Crystal record: Fe3GaZn2 (P6/mmm)

This crystal was built from Fe3GaSn2 (P6/mmm; itself a constructed crystal) by replacing Sn by Zn.

How was it computed?
Structure relaxed by r2SCAN in a DFT program. Relaxed separately: the hybrid HSE06 and PBEsol.

Computing times, on virtual CPUs of a shared AMD EPYC server
Method | k-points | One run
r2SCAN | 7×7×4 | 82 s on 1 CPU
PBEsol | 7×7×4 | 51 s on 1 CPU
HSE06 | 7×7×4 | 31 s on 16 CPUs
HSE12 | 7×7×4 | 36 s on 16 CPUs
PBEsol+DMFT (w2dynamics) | 10×10×10 | not given
One run is the wall time to compute the 12-atom cell from scratch, at fixed geometry with those k-points, plus any analysis of its bands, orbitals and charges, which differs between methods. DMFT's k-points and times are for primitive cells, which can have fewer atoms, and one run covers its bands and all the iterations of its loop.

r2SCAN tends to overstate a metal's moments. HSE06 tends to make a metal's bands too wide and its moments too large, so a GGA is often nearer to measurement. The density of states is a broadened average over interpolated bands, and can be 20% or more from the value at the Fermi level itself. Bulk Fe3GaZn2 was computed with one antiparallel order, which can lower its symmetry. At its relaxed geometry under PBEsol, the parallel order ends about 35 meV per magnetic atom lower, so the moment, gap and stability given are not the ground state's. That test may not hold for r2SCAN, which finds much larger moments.

Where are the atoms?
The crystal is hexagonal, P6/mmm (No. 191), with a = 5.003 Å, c = 4.231 Å. Its sites are Fe 3f (0, 1/2, 0); Ga 1a (0, 0, 0); Zn 2d (1/3, 2/3, 1/2).

What does the calculation predict?
Formation energy (eV/atom): r2SCAN gives 0.157, HSE06 gives 0.140, PBEsol gives 0.122
Volume per atom (Å³): r2SCAN gives 15.29, HSE06 gives 16.39, PBEsol gives 14.32
Bulk modulus (GPa): PBEsol gives 100
Density of states within 0.4 eV of E_F (states/eV per atom): r2SCAN gives 0.81, HSE06 gives 0.41, PBEsol gives 1.02
Shear modulus (GPa): PBEsol gives 28

It has no band gap in r2SCAN, and the states at the Fermi level are mainly Fe d. It has none in HSE06 or HSE12 either. The machine-learned potential MACE-MPA-0 disagrees on the shear modulus, giving 50 GPa. Dynamical mean-field theory (PBEsol+DMFT in w2dynamics; U = 6.6 eV and J = 0.82 eV on Fe d) describes the paramagnet at 600 K. Such results depend on U and J. The paramagnet is a metal whose quasiparticles are damped, so its mass enhancement is rough. It has a mass enhancement of 4.3 and unscreened d moments of up to 1.8 μB.

What is known of its stability?
At 0 K, r2SCAN finds it unstable in this magnetic order, though PBEsol finds no imaginary vibration at the zone centre. In r2SCAN it is unstable against its elements.